Relaxed structures: Fm-3m YB12(111) on P63/mmc Ti(0001)

4 cells of YB12(111) on 13 of Ti(0001), with [1-10] along [7-5-20]; the film is strained by −0.2% and −0.2% in the plane and +0.1% along its normal. The learned potential PET-MAD placed the film on the substrate, for up to three pairs of terminations. DFT then relaxed up to 6 Å on each side of the interface, with the rest of the substrate held and the rest of the film rigid, and the same atoms of each slab alone.

The strained slab of Fm-3m YB12(111) alone (144 B and 12 Y atoms), relaxed in r2SCAN+rVV10:
156
Lattice="-2.93 10.1498 0 -7.325 -7.6124 0 0 0 25.6" pbc="T T F"
B -7.6 -6.572 6.822
B -3.94 -2.766 6.821
B -7.616 3.494 6.784
B -3.956 7.3 6.788
B -6.967 -1.752 6.905
B -7.906 -0.365 6.932
B -3.303 2.053 6.908
B -4.238 3.441 6.946
B -7.917 -3.26 6.959
B -4.256 0.546 6.959
B -6.054 3.232 7.026
B -2.395 7.034 7.034
B -5.341 -2.106 7.126
B -1.678 1.698 7.127
B -5.997 -5.798 7.214
B -2.337 -1.992 7.215
B -9.167 2.63 7.173
B -5.508 6.435 7.176
B -7.511 -4.809 7.291
B -3.85 -1.003 7.292
B -8.682 1.057 7.318
B -5.034 4.856 7.326
B -8.692 -1.92 7.366
B -5.032 1.885 7.365
B -4.349 -2.184 8.727
B -0.685 1.622 8.727
B -6.634 -4.906 8.78
B -7.713 -1.367 8.781
B -2.972 -1.101 8.78
B -8.075 0.318 8.759
B -4.051 2.438 8.78
B -5.734 2.845 8.759
B -9.223 3.583 8.813
B -4.41 4.124 8.761
B -2.073 6.647 8.761
B -5.56 7.388 8.814
Y -6.931 5.163 9.257
Y -3.267 8.968 9.252
Y -5.455 0.119 9.365
Y -1.791 3.926 9.365
B -6.389 -3.834 10.096
B -5.251 -2.483 10.116
B -6.975 -2.14 10.112
B -2.727 -0.028 10.096
B -7.835 1.252 10.129
B -1.589 1.323 10.116
B -3.313 1.666 10.112
B -6.693 2.581 10.119
B -8.427 2.919 10.134
B -4.171 5.058 10.129
B -3.03 6.385 10.12
B -4.764 6.725 10.135
B -5.699 -4.543 11.562
B -7.432 -4.113 11.563
B -4.463 -3.256 11.565
B -7.928 -2.398 11.564
B -4.956 -1.541 11.562
B -6.689 -1.113 11.563
B -2.036 -0.737 11.562
B -3.769 -0.307 11.563
B -7.164 0.532 11.562
B -0.8 0.551 11.565
B -8.897 0.962 11.563
B -4.265 1.408 11.564
B -5.928 1.819 11.565
B -1.294 2.265 11.562
B -9.393 2.677 11.564
B -3.026 2.693 11.563
B -6.421 3.534 11.562
B -8.154 3.962 11.563
B -3.501 4.338 11.562
B -5.234 4.768 11.563
B -2.265 5.626 11.565
B -5.73 6.483 11.564
B -2.759 7.34 11.562
B -4.492 7.768 11.563
B -5.452 -3.545 13.025
B -7.186 -3.113 13.025
B -5.946 -1.827 13.024
B -1.79 0.261 13.025
B -3.524 0.693 13.025
B -6.917 1.53 13.025
B -8.651 1.962 13.025
B -2.283 1.979 13.024
B -7.411 3.248 13.024
B -3.255 5.336 13.025
B -4.989 5.768 13.025
B -3.748 7.054 13.024
Y -6.927 -5.788 13.727
Y -3.264 -1.982 13.727
Y -8.392 -0.713 13.727
Y -4.729 3.093 13.727
B -4.739 -4.23 14.415
B -8.138 -3.386 14.413
B -5.707 -0.866 14.414
B -1.077 -0.424 14.415
B -4.475 0.421 14.413
B -6.205 0.845 14.415
B -9.603 1.689 14.413
B -2.045 2.94 14.414
B -7.172 4.209 14.414
B -2.542 4.651 14.415
B -5.94 5.495 14.413
B -3.51 8.015 14.414
B -5.733 -4.511 15.868
B -7.393 -4.101 15.865
B -4.497 -3.228 15.869
B -7.885 -2.388 15.869
B -4.971 -1.584 15.869
B -6.699 -1.155 15.869
B -2.07 -0.705 15.868
B -3.731 -0.294 15.865
B -7.198 0.564 15.868
B -0.835 0.578 15.869
B -8.858 0.974 15.865
B -4.223 1.419 15.869
B -5.962 1.847 15.869
B -1.309 2.222 15.869
B -9.35 2.687 15.869
B -3.037 2.652 15.869
B -6.436 3.491 15.869
B -8.164 3.92 15.869
B -3.535 4.37 15.868
B -5.196 4.78 15.865
B -2.3 5.653 15.869
B -5.688 6.493 15.869
B -2.774 7.297 15.869
B -4.502 7.727 15.869
B -4.744 -0.556 17.321
B -6.424 -0.14 17.322
B -5.222 1.107 17.324
B -1.081 3.25 17.321
B -2.761 3.666 17.322
B -6.209 4.519 17.321
B -7.889 4.935 17.322
B -1.559 4.913 17.324
B -6.687 6.182 17.324
B -2.546 8.325 17.321
B -4.226 8.741 17.322
B -3.024 9.988 17.324
Y -6.198 -2.824 18.023
Y -2.536 0.982 18.023
Y -7.663 2.251 18.023
Y -4.001 6.057 18.023
B -7.145 -6.678 18.54
B -6.042 -5.53 18.538
B -7.589 -5.148 18.531
B -3.482 -2.872 18.54
B -2.38 -1.724 18.538
B -8.61 -1.603 18.54
B -3.927 -1.342 18.531
B -7.507 -0.455 18.538
B -9.054 -0.073 18.531
B -4.947 2.203 18.54
B -3.845 3.351 18.538
B -5.392 3.733 18.531
